Relaxed structures: Pnma Ni2Si(101) on Ia-3 Dy2O3(110)

5 cells of Ni2Si(101) on 2 of Dy2O3(110), with [11-1] along [1-1-1]; the film is strained by +3.7% and −3.6% in the plane and +0.0% along its normal. The learned potential PET-MAD placed the film on the substrate, for up to three pairs of terminations. DFT then relaxed up to 6 Å on each side of the interface, with the rest of the substrate held and the rest of the film rigid, and the same atoms of each slab alone.

The strained slab of Pnma Ni2Si(101) alone (120 Ni and 60 Si atoms), relaxed in r2SCAN+rVV10:
180
Lattice="9.1537 0 0 3.0512 17.2604 0 0 0 25.6" pbc="T T F"
Si 5.805 2.464 7.269
Si 4.585 5.917 7.269
Si 3.364 9.368 7.269
Si 11.297 12.82 7.269
Si 10.077 16.272 7.269
Ni 7.92 1.469 7.503
Ni 6.7 4.921 7.503
Ni 5.479 8.372 7.503
Ni 4.258 11.825 7.502
Ni 3.038 15.278 7.503
Si 0.636 0.223 7.811
Ni 3.74 1.605 7.826
Ni 1.21 2.402 7.771
Si 8.569 3.675 7.813
Ni 2.52 5.058 7.826
Ni 9.143 5.853 7.771
Si 7.349 7.126 7.811
Ni 10.453 8.509 7.826
Ni 7.922 9.305 7.77
Si 6.128 10.578 7.81
Ni 9.232 11.961 7.826
Ni 6.701 12.757 7.77
Si 4.907 14.03 7.811
Ni 8.012 15.414 7.826
Ni 5.481 16.209 7.77
Ni 5.879 0.519 8.428
Ni 4.659 3.971 8.428
Ni 3.438 7.424 8.429
Ni 2.217 10.875 8.428
Ni 10.151 14.327 8.428
Si 2.743 3.129 9.239
Si 1.523 6.582 9.239
Si 9.455 10.034 9.238
Si 8.235 13.485 9.238
Si 7.014 16.938 9.238
Ni 6.824 2.943 9.281
Ni 5.605 6.395 9.281
Ni 4.384 9.847 9.28
Ni 3.163 13.299 9.28
Ni 11.096 16.751 9.28
Ni 2.087 0.866 9.56
Ni 0.867 4.319 9.561
Ni 8.8 7.771 9.56
Ni 7.579 11.222 9.559
Ni 6.358 14.674 9.56
Ni 8.932 1.821 9.777
Ni 7.712 5.272 9.777
Ni 6.491 8.725 9.777
Ni 5.271 12.177 9.777
Ni 4.05 15.629 9.777
Ni 4.555 1.911 10.191
Ni 3.335 5.364 10.191
Ni 2.114 8.816 10.191
Ni 10.046 12.268 10.19
Ni 8.826 15.72 10.19
Si 6.795 0.951 10.45
Si 5.575 4.403 10.45
Si 3.134 11.307 10.449
Si 11.066 14.759 10.449
Si 4.355 7.855 10.45
Si 0.604 0.174 11.154
Si 8.537 3.626 11.155
Si 7.316 7.078 11.154
Si 6.096 10.531 11.154
Si 4.876 13.983 11.154
Ni 1.619 2.667 11.333
Ni 9.552 6.119 11.333
Ni 8.332 9.572 11.332
Ni 7.112 13.023 11.332
Ni 5.891 16.475 11.332
Ni 6.397 2.746 11.82
Ni 5.176 6.198 11.82
Ni 3.956 9.651 11.82
Ni 2.735 13.102 11.819
Ni 10.668 16.554 11.819
Ni 5.219 0.19 11.905
Ni 3.999 3.642 11.905
Ni 2.778 7.094 11.905
Ni 10.712 10.546 11.905
Ni 9.491 13.998 11.905
Si 3.325 1.376 12.095
Si 2.105 4.829 12.095
Si 10.038 8.281 12.095
Si 8.818 11.733 12.096
Si 7.597 15.185 12.095
Ni 8.548 1.653 12.365
Ni 7.328 5.106 12.365
Ni 6.107 8.558 12.364
Ni 4.887 12.01 12.365
Ni 3.666 15.462 12.365
Ni 1.503 0.58 13.243
Ni 9.436 4.032 13.243
Ni 8.216 7.484 13.243
Ni 6.995 10.936 13.243
Ni 5.774 14.388 13.243
Si 6.702 0.845 13.525
Si 5.482 4.298 13.525
Si 4.261 7.75 13.525
Si 3.041 11.202 13.525
Si 10.974 14.654 13.525
Ni 4.827 2.056 13.703
Ni 3.607 5.508 13.703
Ni 2.386 8.961 13.703
Ni 10.32 12.413 13.703
Ni 9.099 15.865 13.703
Ni 2.436 2.943 13.756
Ni 1.216 6.395 13.756
Ni 9.149 9.847 13.756
Ni 7.928 13.299 13.756
Ni 6.708 16.751 13.756
Ni 7.238 3.026 14.167
Ni 6.018 6.478 14.167
Ni 4.797 9.93 14.167
Ni 3.577 13.382 14.167
Ni 11.51 16.834 14.167
Si 9.456 2.06 14.441
Si 8.235 5.512 14.441
Si 7.015 8.964 14.441
Si 5.794 12.416 14.441
Si 4.574 15.869 14.441
Si 3.183 1.262 15.118
Si 1.962 4.714 15.118
Si 9.895 8.166 15.118
Si 8.675 11.619 15.118
Si 7.454 15.071 15.118
Ni 5.394 0.315 15.416
Ni 4.173 3.767 15.416
Ni 2.953 7.219 15.416
Ni 10.886 10.671 15.416
Ni 9.665 14.123 15.416
Ni 1.033 0.379 15.799
Ni 8.966 3.831 15.799
Ni 7.746 7.283 15.799
Ni 6.525 10.735 15.799
Ni 5.305 14.187 15.799
Ni 7.856 1.328 15.923
Ni 6.636 4.78 15.923
Ni 5.415 8.232 15.923
Ni 4.194 11.684 15.923
Ni 2.974 15.137 15.923
Si 6.005 2.543 16.26
Ni 1.951 2.727 16.286
Si 4.785 5.995 16.26
Ni 9.885 6.179 16.286
Si 3.564 9.447 16.26
Ni 8.664 9.631 16.286
Si 2.344 12.899 16.26
Ni 7.444 13.083 16.286
Si 10.277 16.351 16.26
Ni 6.223 16.535 16.286
Ni 4.119 1.729 17.166
Ni 2.899 5.181 17.166
Ni 1.678 8.633 17.166
Ni 9.611 12.085 17.166
Ni 8.391 15.537 17.166
Ni 6.275 0.637 17.721
Si 9.339 1.987 17.658
Ni 7.533 3.253 17.746
Ni 5.055 4.089 17.721
Si 8.118 5.439 17.658
Ni 6.313 6.706 17.746
Ni 3.834 7.541 17.721
Si 6.898 8.891 17.658
Ni 5.092 10.158 17.746
Ni 2.614 10.993 17.721
Si 5.678 12.343 17.658
Ni 3.872 13.61 17.746
Ni 10.547 14.445 17.721
Si 4.457 15.796 17.658
Ni 11.805 17.062 17.746
Ni 2.063 0.748 18.027
Ni 0.842 4.2 18.027
Ni 8.775 7.652 18.027
Ni 7.555 11.104 18.027
Ni 6.335 14.556 18.027
Si 2.96 3.231 18.323
Si 1.739 6.683 18.323
Si 9.673 10.135 18.323
Si 8.452 13.587 18.323
Si 7.232 17.039 18.323

The interface (80 Dy, 120 Ni, 120 O and 60 Si atoms), relaxed in r2SCAN+rVV10:
380
Lattice="9.1537 0 0 3.0512 17.2604 0 0 0 43.2" pbc="T T F"
O 0.855 4.252 6.514
O 6.957 12.883 6.514
O 3.824 2.335 6.576
O 9.926 10.965 6.576
Dy 4.31 0.214 6.701
O 6.643 5.915 6.732
Dy 10.412 8.844 6.701
O 3.592 14.545 6.732
O 2.444 6.97 6.773
O 8.546 15.6 6.773
Dy 1.538 2.22 6.881
Dy 4.603 6.518 6.911
Dy 7.64 10.85 6.881
Dy 10.706 15.148 6.911
O 2.265 0.017 7.123
O 8.491 1.954 7.084
Dy 7.912 4.162 7.059
O 8.367 8.647 7.123
O 5.439 10.584 7.084
Dy 4.861 12.792 7.059
Dy 1.72 5.336 8.226
Dy 7.823 13.966 8.226
O 5.242 0.812 8.525
O 4.033 5.219 8.503
Dy 7.441 7.254 8.539
O 5.244 7.819 8.464
O 2.191 9.442 8.525
O 10.135 13.849 8.503
Dy 4.39 15.884 8.539
O 11.347 16.449 8.464
Dy 4.401 2.991 8.616
Dy 10.503 11.621 8.616
O 2.08 3.1 8.8
O 6.592 3.377 8.761
O 8.688 5.39 8.761
O 8.183 11.73 8.8
O 3.541 12.008 8.761
O 5.636 14.021 8.761
Dy 7.465 1.255 8.866
Dy 4.414 9.885 8.866
O 8.42 8.53 10.176
O 5.369 17.16 10.176
O 2.052 6.427 10.251
Dy 4.372 6.618 10.296
O 8.154 15.057 10.251
Dy 10.475 15.248 10.296
O 8.691 2.306 10.441
O 5.64 10.936 10.441
Dy 4.572 0 10.528
Dy 7.641 4.323 10.515
Dy 10.674 8.63 10.528
Dy 4.59 12.954 10.515
O 6.577 6.33 10.579
O 3.526 14.96 10.579
Dy 1.731 2.022 10.744
O 4.048 2.21 10.743
Dy 7.834 10.652 10.744
O 10.151 10.84 10.743
O 6.841 0.073 10.839
O 3.79 8.703 10.839
Dy 7.825 7.412 12.14
Dy 4.774 16.043 12.14
O 6.577 3.23 12.216
O 4.048 5.572 12.227
O 3.526 11.86 12.216
O 10.151 14.202 12.227
O 8.679 5.248 12.305
O 5.628 13.878 12.305
Dy 7.825 1.357 12.381
Dy 1.722 5.672 12.381
Dy 4.774 9.987 12.381
Dy 7.825 14.302 12.381
O 0.852 0.805 12.546
O 2.054 3.459 12.458
O 10.006 7.831 12.536
O 6.955 9.435 12.546
O 8.157 12.089 12.458
O 6.955 16.462 12.536
Dy 4.38 3.375 12.622
Dy 10.483 12.006 12.622
O 3.904 8.624 13.93
O 10.006 17.254 13.93
Dy 7.431 4.454 14.009
O 6.83 6.708 14.018
Dy 4.38 13.084 14.009
O 3.779 15.338 14.018
O 3.779 1.839 14.161
Dy 1.526 2.158 14.25
Dy 4.577 6.473 14.25
O 9.881 10.47 14.161
Dy 7.628 10.788 14.25
Dy 10.679 15.103 14.25
O 8.427 2.476 14.338
O 5.375 11.106 14.338
O 2.324 6.237 14.481
Dy 1.722 8.491 14.491
O 8.427 14.867 14.481
Dy 7.825 17.121 14.491
O 5.25 4.321 14.569
O 11.353 12.951 14.569
Dy 7.825 0.94 15.877
Dy 4.774 9.57 15.877
O 0.997 0.856 16.042
O 2.199 3.51 15.953
O 8.301 5.114 15.964
O 7.099 9.486 16.042
O 8.301 12.14 15.953
O 5.25 13.744 15.964
Dy 4.38 2.958 16.118
Dy 7.431 7.273 16.118
Dy 10.483 11.589 16.118
Dy 4.38 15.904 16.118
O 9.629 7.698 16.195
O 6.577 16.328 16.195
O 5.628 1.086 16.283
O 5.106 7.374 16.273
O 2.576 9.716 16.283
O 11.208 16.004 16.273
Dy 1.329 5.533 16.359
Dy 7.431 14.163 16.359
Dy 1.329 2.297 17.746
O 5.375 4.233 17.667
Dy 7.431 10.927 17.746
O 2.324 12.863 17.667
O 8.157 2.113 17.756
O 5.106 10.743 17.756
O 2.576 6.612 17.898
O 8.679 15.242 17.898
Dy 4.577 0 17.987
Dy 7.628 4.315 17.987
Dy 1.526 8.63 17.987
Dy 4.577 12.945 17.987
O 3.526 2.018 18.075
O 9.629 10.648 18.075
Dy 4.774 6.334 18.227
O 7.099 6.518 18.218
Dy 10.876 14.964 18.227
O 4.048 15.148 18.218
O 9.881 4.397 18.306
O 6.83 13.028 18.306
Dy 4.786 3.112 19.621
Dy 10.854 11.745 19.621
O 1.011 1.278 19.716
O 9.622 7.523 19.672
O 2.576 9.58 19.738
O 7.089 9.919 19.746
O 6.563 16.177 19.666
O 5.637 0.948 19.753
Dy 1.743 5.668 19.848
Dy 7.815 14.306 19.841
Dy 7.824 1.363 19.873
O 5.14 7.802 19.883
Dy 4.751 10.022 19.891
O 9.97 13.749 19.921
O 11.25 16.42 19.867
O 3.9 5.143 19.955
O 6.995 3.536 20.068
Dy 7.432 7.703 20.078
O 3.906 12.206 20.105
Dy 4.385 16.322 20.079
Dy 10.48 8.78 21.436
O 9.767 10.971 21.429
Dy 4.383 0.15 21.46
O 3.767 2.39 21.46
O 6.939 13.01 21.526
O 0.971 4.349 21.58
Dy 1.577 2.159 21.688
O 6.943 6.131 21.652
Dy 4.621 6.512 21.694
Dy 7.577 10.793 21.747
O 3.838 14.833 21.708
Dy 10.694 15.092 21.656
O 8.476 15.472 21.712
O 2.358 6.82 21.794
O 8.481 1.964 21.976
Dy 7.904 4.143 22.048
O 5.356 10.645 21.985
O 2.163 0.051 22.051
O 8.279 8.63 22.101
Dy 4.751 12.837 22.109
O 10.104 13.478 22.938
O 4.045 4.905 22.999
O 2.48 9.575 23.04
O 5.416 0.912 23.184
O 5.405 7.927 23.189
O 11.263 16.517 23.197
Dy 1.986 5.335 23.315
Dy 8.043 13.994 23.26
Dy 7.391 7.265 23.502
Dy 10.601 11.487 23.489
Dy 4.164 16.149 23.515
Dy 4.567 2.913 23.573
Dy 7.415 1.155 23.782
O 6.772 3.414 23.794
Dy 4.412 9.777 23.797
O 5.925 14.745 23.802
O 2.183 2.646 23.946
O 8.909 5.437 23.943
O 7.82 11.747 23.89
O 3.571 12.014 23.871
Si 1.728 1.755 25.324
Si 7.359 11.777 25.496
Si 6.089 15.062 25.454
Si 8.949 5.046 25.593
Ni 7.126 3.679 25.741
Si 8.718 8.835 25.678
Ni 4.01 0.693 25.891
Ni 2.735 4.06 25.934
Ni 1.649 7.816 25.903
Ni 2.995 12.024 25.873
Ni 8.295 14.393 26.02
Ni 9.641 10.954 26.061
Ni 10.719 15.41 26.146
Ni 8.915 0.838 26.175
Ni 5.059 5.021 26.18
Ni 6.578 7.956 26.243
Si 3.315 6.349 26.303
Ni 5.356 10.958 26.33
Si 10.211 13.209 26.264
Ni 4.028 14.499 26.258
Si 8.84 16.574 26.336
Ni 4.955 16.895 26.349
Ni 6.307 1.47 26.404
Ni 4.091 8.535 26.369
Si 2.383 9.873 26.451
Si 4.572 2.842 26.569
Ni 9.66 3.189 26.601
Ni 8.678 6.884 26.77
Ni 6.233 13.286 26.758
Ni 7.517 10.131 27.009
Si 6.811 5.786 27.267
Ni 2.619 2.004 27.442
Ni 1.429 5.518 27.351
Ni 6.979 15.841 27.474
Ni 8.432 12.455 27.629
Si 3.138 16.142 27.57
Si 7.918 2.307 27.692
Si 4.298 12.638 27.666
Ni 9.676 9.061 27.798
Si 5.613 9.219 27.89
Ni 4.964 6.907 27.989
Ni 11.579 13.885 27.995
Ni 10.384 17.258 28.015
Ni 6.143 3.634 28.054
Ni 3.598 4.397 28.232
Ni 2.544 7.764 28.225
Ni 3.778 10.475 28.163
Ni 10.649 11.444 28.183
Ni 9.224 14.858 28.24
Ni 4.762 0.911 28.29
Ni 8.455 4.602 28.503
Si 2.631 0.009 28.603
Ni 0.531 1.049 28.575
Si 1.479 3.529 28.639
Ni 7.392 7.949 28.634
Ni 4.86 14.859 28.593
Ni 6.176 11.517 28.674
Si 9.588 6.974 28.836
Si 7.107 13.929 28.77
Si 8.492 10.569 28.979
Si 4.606 2.809 29.573
Si 3.44 6.232 29.596
Si 2.151 9.67 29.558
Si 10.095 13.196 29.574
Si 8.886 16.649 29.602
Ni 6.799 1.813 29.735
Ni 5.578 5.271 29.793
Ni 4.357 8.675 29.819
Ni 3.198 12.272 29.8
Ni 11.123 15.648 29.763
Ni 2.476 1.889 30.093
Ni 1.282 5.291 30.128
Ni 6.742 15.784 30.141
Ni 7.982 12.365 30.238
Ni 9.234 2.84 30.282
Ni 8.043 6.25 30.333
Ni 9.192 8.797 30.251
Ni 6.785 9.703 30.289
Ni 5.591 13.212 30.339
Ni 4.352 16.64 30.313
Si 8.557 0.566 30.518
Si 7.333 4.005 30.465
Si 6.136 7.426 30.494
Si 4.892 10.912 30.5
Si 3.691 14.393 30.533
Ni 4.62 0.849 30.831
Ni 3.404 4.257 30.812
Ni 2.174 7.688 30.787
Ni 10.131 11.204 30.759
Ni 8.896 14.681 30.799
Ni 5.526 3.217 31.651
Ni 4.306 6.669 31.651
Ni 3.085 10.121 31.651
Ni 11.019 13.573 31.651
Ni 9.798 17.025 31.651
Si 2.793 0.03 31.934
Si 1.572 3.482 31.934
Si 9.505 6.935 31.934
Si 8.285 10.387 31.934
Si 7.064 13.839 31.934
Ni 0.918 1.241 32.112
Ni 8.851 4.693 32.112
Ni 7.631 8.146 32.112
Ni 6.41 11.598 32.112
Ni 5.189 15.05 32.112
Ni 7.68 2.128 32.165
Ni 6.46 5.58 32.165
Ni 5.239 9.032 32.165
Ni 4.019 12.484 32.165
Ni 11.952 15.936 32.165
Ni 3.329 2.211 32.576
Ni 2.108 5.663 32.576
Ni 10.041 9.115 32.576
Ni 8.821 12.567 32.576
Ni 7.6 16.019 32.576
Si 5.546 1.245 32.85
Si 4.326 4.697 32.85
Si 3.105 8.149 32.85
Si 11.039 11.601 32.85
Si 9.818 15.053 32.85
Si 8.427 0.447 33.527
Si 7.206 3.899 33.527
Si 5.986 7.351 33.527
Si 4.765 10.803 33.527
Si 3.545 14.256 33.527
Ni 9.417 2.952 33.825
Ni 8.197 6.404 33.825
Ni 6.976 9.856 33.825
Ni 5.756 13.308 33.825
Ni 4.535 16.76 33.825
Ni 5.057 3.016 34.208
Ni 3.836 6.468 34.208
Ni 2.616 9.92 34.208
Ni 10.549 13.372 34.208
Ni 9.328 16.824 34.208
Ni 3.946 0.513 34.332
Ni 2.726 3.965 34.332
Ni 1.505 7.417 34.332
Ni 9.439 10.869 34.332
Ni 8.218 14.322 34.332
Si 2.096 1.728 34.668
Ni 7.196 1.912 34.695
Si 10.029 5.18 34.668
Ni 5.975 5.364 34.695
Si 8.808 8.632 34.668
Ni 4.755 8.816 34.695
Si 7.588 12.084 34.668
Ni 3.534 12.268 34.695
Si 6.367 15.536 34.668
Ni 11.467 15.72 34.695
Ni 0.21 0.914 35.575
Ni 8.143 4.366 35.575
Ni 6.922 7.818 35.575
Ni 5.702 11.27 35.575
Ni 4.481 14.722 35.575
Si 5.429 1.172 36.066
Ni 1.145 3.273 36.13
Si 4.209 4.624 36.066
Ni 9.078 6.726 36.13
Si 2.988 8.076 36.066
Ni 7.858 10.178 36.13
Si 10.922 11.528 36.066
Ni 6.637 13.63 36.13
Si 9.701 14.981 36.066
Ni 5.417 17.082 36.13
Ni 3.624 2.438 36.155
Ni 2.403 5.89 36.155
Ni 10.336 9.343 36.155
Ni 9.116 12.795 36.155
Ni 7.895 16.247 36.155
Ni 6.086 3.385 36.435
Ni 4.866 6.837 36.435
Ni 3.645 10.289 36.435
Ni 11.579 13.741 36.435
Ni 10.358 17.193 36.435
Si 8.204 2.416 36.732
Si 6.983 5.868 36.732
Si 5.763 9.32 36.732
Si 4.543 12.772 36.732
Si 3.322 16.224 36.732
